Relaxed structures from a DFT study of the gas-phase ligand exchange IrF6 + TiCl4 → IrClF5 + TiCl3F

They can include metastable forms and fragments. Learned potentials proposed many of the starting structures.

The products' complex (4 Cl, 6 F, 1 Ir and 1 Ti atoms, quartet), relaxed in ωB97X-D3(BJ):
12
pbc="F F F"
Ir -1.183 0.142 1.016
F -2.481 -1.046 1.53
F -0.247 -1.227 -0.003
F -0.18 -0.319 2.521
F 2.303 -0.643 0.608
F 0.331 1.158 0.339
F -1.839 1.6 1.911
Ti 1.459 -0.233 -0.841
Cl -2.366 0.696 -0.841
Cl 2.697 1.342 -1.653
Cl -0.398 0.45 -2.47
Cl 1.904 -1.921 -2.116

The reactants' complex (4 Cl, 6 F, 1 Ir and 1 Ti atoms, quartet), relaxed in ωB97X-D3(BJ):
12
pbc="F F F"
Ir -1.469 0.023 0.699
F -0.635 -0.715 2.151
F 0.149 1.122 0.399
F -0.295 -1.145 -0.453
F -2.409 1.219 1.745
F -2.915 -1.122 0.883
F -2.146 0.72 -0.851
Ti 1.316 -0.079 -0.903
Cl 3.165 1.176 -0.35
Cl 2.19 -1.71 -1.995
Cl 0.665 1.182 -2.524
Cl 2.382 -0.672 1.2
